Relaxed surfaces of BaSiAgCuSe4 (I-4)

Miller indices refer to the conventional cell with roughly a = 6.8 Å, c = 8.4 Å. A slab's termination, or an adsorbate's site, needn't be the most stable one. Unless it was free, the lattice is the bulk crystal's, which may come from another functional.

A (100) slab (3 Ag, 3 Ba, 3 Cu, 12 Se and 3 Si atoms), relaxed in r2SCAN with the first 8 atoms held:
24
Lattice="6.8659 0 0 0 8.5142 0 0 0 25.5012" pbc="T T F"
Se 2.229 7.196 11.333
Se 4.851 1.318 11.546
Si 3.433 0 12.751
Cu 0 2.129 12.751
Ba 3.433 4.257 12.751
Ag 0 6.386 12.751
Se 2.015 1.318 13.955
Se 4.637 7.196 14.168
Se 5.656 2.847 7.818
Se 1.454 5.582 7.98
Si 0.006 4.242 9.116
Ba 0.011 0.028 9.314
Ag 3.568 3.04 9.355
Cu 3.201 5.761 9.551
Se 5.425 5.607 10.354
Se 1.226 2.954 10.62
Se 5.64 2.954 14.881
Se 1.44 5.607 15.147
Cu 3.665 5.761 15.95
Ag 3.298 3.04 16.147
Ba 6.855 0.028 16.187
Si 6.86 4.242 16.385
Se 5.412 5.582 17.522
Se 1.21 2.847 17.683

A (100) slab (3 Ag, 3 Ba, 3 Cu, 12 Se and 3 Si atoms), relaxed in r2SCAN with the first 14 atoms held:
24
Lattice="6.8659 0 0 0 8.5142 0 0 0 25.5012" pbc="T T F"
Se 5.656 2.847 6.568
Se 1.454 5.582 6.73
Si 0.006 4.242 7.866
Ba 0.011 0.028 8.064
Ag 3.568 3.04 8.105
Cu 3.201 5.761 8.301
Se 5.425 5.607 9.104
Se 1.226 2.954 9.37
Se 2.229 7.196 10.083
Se 4.851 1.318 10.296
Si 3.433 0 11.501
Cu 0 2.129 11.501
Ba 3.433 4.257 11.501
Ag 0 6.386 11.501
Se 2.008 1.328 12.696
Se 4.72 7.191 12.87
Se 5.673 2.98 13.625
Se 1.485 5.636 13.901
Cu 3.731 5.801 14.661
Ba 0.01 0.043 14.942
Ag 3.354 3.089 14.923
Si 0.039 4.262 15.132
Se 5.446 5.589 16.269
Se 1.25 2.86 16.427

A (100) slab with CO added as an adsorbate (3 Ag, 3 Ba, 1 C, 3 Cu, 1 O, 12 Se and 3 Si atoms), relaxed in r2SCAN with the first 14 atoms held:
26
Lattice="6.8659 0 0 0 8.5142 0 0 0 25.5012" pbc="T T F"
Se 5.656 2.847 6.568
Se 1.454 5.582 6.73
Si 0.006 4.242 7.866
Ba 0.011 0.028 8.064
Ag 3.568 3.04 8.105
Cu 3.201 5.761 8.301
Se 5.425 5.607 9.104
Se 1.226 2.954 9.37
Se 2.229 7.196 10.083
Se 4.851 1.318 10.296
Si 3.433 0 11.501
Cu 0 2.129 11.501
Ba 3.433 4.257 11.501
Ag 0 6.386 11.501
Se 2.042 1.341 12.684
Se 4.703 7.156 12.842
Se 5.68 2.984 13.5
Se 1.4 5.683 13.875
Ba 0.02 0.142 14.842
Cu 3.518 6.566 14.892
Si 6.837 4.233 14.999
C 3.532 8.167 15.814
Ag 3.296 4.091 16.057
O 4.116 0.527 16.277
Se 5.366 5.538 16.252
Se 1.104 2.909 16.441

A (100) slab with CO added as an adsorbate (3 Ag, 3 Ba, 1 C, 3 Cu, 1 O, 12 Se and 3 Si atoms), relaxed in r2SCAN with the first 14 atoms held:
26
Lattice="6.8659 0 0 0 8.5142 0 0 0 25.5012" pbc="T T F"
Se 5.656 2.847 6.568
Se 1.454 5.582 6.73
Si 0.006 4.242 7.866
Ba 0.011 0.028 8.064
Ag 3.568 3.04 8.105
Cu 3.201 5.761 8.301
Se 5.425 5.607 9.104
Se 1.226 2.954 9.37
Se 2.229 7.196 10.083
Se 4.851 1.318 10.296
Si 3.433 0 11.501
Cu 0 2.129 11.501
Ba 3.433 4.257 11.501
Ag 0 6.386 11.501
Se 1.979 1.304 12.69
Se 4.653 7.138 12.858
Se 5.631 2.887 13.642
Se 1.53 5.504 13.97
Ag 3.252 2.796 14.784
Ba 6.84 8.42 14.867
Si 6.855 4.192 15.104
Cu 3.109 5.319 15.936
Se 5.483 5.557 16.286
Se 1.247 2.796 16.421
C 2.328 5.855 17.513
O 1.966 6.144 18.55
